Relaxed point defects in TiNb4GaSn2 (I4/mcm)

Each is one defect in a periodic cell, named by the atoms that it adds and removes. Nearby atoms may have rearranged, and its site needn't be the most stable one. Unless it was free, the lattice is the bulk crystal's, which may come from another functional.

One interstitial He atom (Ga2HeNb8Sn4Ti2), relaxed in r2SCAN with the lattice free:
17
Lattice="-0.0001 -0.0001 5.1197 5.3728 -5.3724 -7.6794 5.378 5.3779 -7.6794" pbc="T T T"
Ga 10.636 -0.047 -14.007
Ga 10.638 -0.048 -11.448
Nb 8.347 0.801 -10.169
Nb 6.07 -3.104 -7.608
Nb 8.327 -0.778 -7.607
Sn 7.115 1.803 -7.61
Ti 5.393 0.081 -6.353
Nb 4.536 -3.207 -5.047
Sn 7.1 -1.792 -5.048
He 4.425 -0.887 -5.048
Nb 6.112 3.035 -5.049
Ti 5.392 0.081 -3.743
Sn 3.552 -1.76 -2.487
Nb 2.208 0.758 -2.489
Nb 4.534 3.015 -2.488
Nb 2.105 -0.775 0.073
Sn 3.52 1.788 0.071
